Relaxed point defects in Hf2TiC3 (P-3m1)

Each is one defect in a periodic cell, named by the atoms that it adds and removes. Nearby atoms may have rearranged, and its site needn't be the most stable one. Unless it was free, the lattice is the bulk crystal's, which may come from another functional.

One interstitial Co atom (C36CoHf24Ti12, net moment 1.7 μB), relaxed in r2SCAN with the lattice free:
73
Lattice="-3.2386 -5.6094 7.8903 -6.4772 0 -7.8903 3.2386 -5.6094 -7.8903" pbc="T T T"
C -3.239 -5.621 -11.861
C -4.85 -2.816 -11.842
Hf -1.618 -4.678 -10.628
Hf -3.243 -7.49 -10.49
Hf -4.866 -4.684 -10.497
C -4.913 -6.583 -9.156
C -1.619 -6.522 -9.122
C -3.214 -3.755 -9.122
Co -1.618 -4.678 -8.153
Ti -4.915 -8.463 -7.905
Ti -3.546 -5.791 -7.885
Ti 0.31 -5.791 -7.885
Ti -4.848 -2.817 -7.904
C -4.856 -10.287 -6.681
C -6.511 -7.502 -6.662
C -3.275 -7.493 -6.656
C 0.038 -7.498 -6.652
C -4.888 -4.702 -6.652
C 1.648 -4.706 -6.656
C -6.441 -1.895 -6.662
C -3.227 -1.836 -6.656
C -1.618 -4.678 -6.419
Hf -6.483 -9.353 -5.33
Hf -3.234 -9.346 -5.33
Hf -4.886 -6.556 -5.289
Hf -1.621 -6.564 -5.298
Hf 1.643 -6.57 -5.289
Hf -6.477 -3.747 -5.31
Hf -3.249 -3.733 -5.298
Hf 0.017 -3.738 -5.298
Hf -4.852 -0.944 -5.33
C -4.862 -8.412 -3.971
C -1.628 -8.419 -3.951
C -4.852 -2.799 -3.951
C -6.478 -5.616 -3.95
C -3.247 -5.619 -3.942
C 0.012 -5.619 -3.942
C -8.091 -2.809 -3.95
C -1.618 -2.796 -3.942
Hf -1.609 -10.289 -2.599
Hf -6.479 -7.474 -2.599
Hf -3.237 -7.471 -2.606
Hf -0.021 -7.496 -2.607
Hf -8.095 -4.678 -2.601
Hf -4.857 -4.652 -2.607
Hf -1.618 -4.678 -2.599
Hf -3.227 -1.879 -2.606
Hf 0.025 -1.886 -2.607
C 0.002 -9.355 -1.253
C -8.093 -6.546 -1.253
C -4.859 -6.481 -1.266
C -6.478 -3.742 -1.253
C -1.559 -0.97 -1.266
C -3.259 -9.367 -1.232
C -1.623 -6.543 -1.248
C -3.231 -3.741 -1.248
C 0 -3.749 -1.248
Ti -1.63 -8.42 -0.014
Ti -4.857 -8.061 0.006
Ti -9.646 -5.641 -0.015
Ti -0.067 -5.635 -0.013
Ti -6.486 -5.54 -0.015
Ti -3.222 -5.542 -0.013
Ti -1.564 -2.857 -0.013
Ti -4.852 -2.797 -0.014
C -3.242 -7.443 1.238
C -1.618 -4.678 1.227
C -4.855 -4.637 1.228
Hf -4.849 -6.518 2.601
Hf -1.62 -6.545 2.58
Hf -3.233 -3.743 2.58
C -6.468 -5.61 3.92
C -3.239 -5.609 3.94
